Relaxed point defects in Gd2Mo3O12 (Pba2)

Each is one defect in a periodic cell, named by the atoms that it adds and removes. Nearby atoms may have rearranged, and its site needn't be the most stable one. Unless it was free, the lattice is the bulk crystal's, which may come from another functional.

One interstitial Cu atom (CuGd8Mo12O48, net moment 1 μB), relaxed in r2SCAN with the lattice free:
69
Lattice="0.0308 -10.3532 -0.0788 -10.3941 -10.3225 -0.1145 0.0255 -20.785 -10.8528" pbc="T T T"
Gd -10.219 -39.44 -11.028
Gd -5.219 -34.364 -10.888
Gd -5.134 -27.879 -10.911
O -6.341 -32.272 -10.779
Gd -0.056 -22.726 -10.824
O -3.984 -29.939 -10.679
O -1.219 -24.756 -10.745
O -6.467 -36.394 -10.568
O -9.038 -31.196 -10.423
O -1.285 -30.992 -10.433
O -8.85 -34.546 -10.287
O -3.509 -32.783 -10.274
O -6.845 -29.413 -10.33
O -3.829 -25.91 -10.338
O -1.499 -27.585 -10.221
Mo -8.242 -36.221 -10.075
Mo -7.312 -31.067 -9.953
Mo -2.99 -31.15 -9.883
Mo -2.103 -25.976 -9.851
O -10.177 -29.09 -8.638
O -5.032 -27.946 -8.575
O -5.314 -23.986 -8.488
O -0.246 -22.74 -8.512
O -7.157 -31.343 -8.226
O -8.338 -26.228 -8.233
O -1.967 -25.631 -8.131
O -3.113 -20.541 -8.068
Mo -10.217 -28.967 -6.89
Mo -4.997 -28.065 -6.834
Mo -0.137 -22.882 -6.776
Mo -5.329 -23.835 -6.746
O -8.611 -29.402 -6.313
O -10.268 -24.562 -6.314
O -5.133 -22.11 -6.286
O -5.217 -19.434 -6.271
O -0.074 -16.934 -6.285
O -6.93 -24.328 -6.193
O -9.273 -21.835 -6.192
O -3.435 -17.206 -6.209
O -6.3 -27.118 -6.125
O -1.717 -22.447 -6.144
O -1.103 -19.634 -6.094
Gd -8.407 -26.076 -5.955
O -4.029 -24.78 -6.039
Gd -7.16 -20.833 -5.854
Gd -3.21 -20.688 -5.737
Gd -1.947 -15.461 -5.723
O -7.244 -22.372 -4.181
O -6.898 -19.573 -3.991
O -3.206 -19.251 -3.96
O -8.517 -17.158 -3.996
O -1.691 -16.825 -3.935
O -1.875 -14.073 -3.906
O -3.489 -11.702 -3.861
O -8.668 -24.904 -3.774
Mo -7.908 -23.452 -2.972
Mo -7.64 -18.337 -2.986
Mo -2.433 -18.055 -2.92
Mo -2.675 -12.901 -2.857
Cu -9.012 -15.722 -2.219
O -6.396 -17.522 -2.05
O -9.096 -22.592 -2.023
O -8.773 -19.105 -1.887
O -1.195 -8.432 -1.857
O -3.864 -13.694 -1.826
O -6.651 -13.64 -1.843
O -1.494 -12.09 -1.837
O -3.636 -6.943 -1.773
O -9.177 -16.485 -0.51
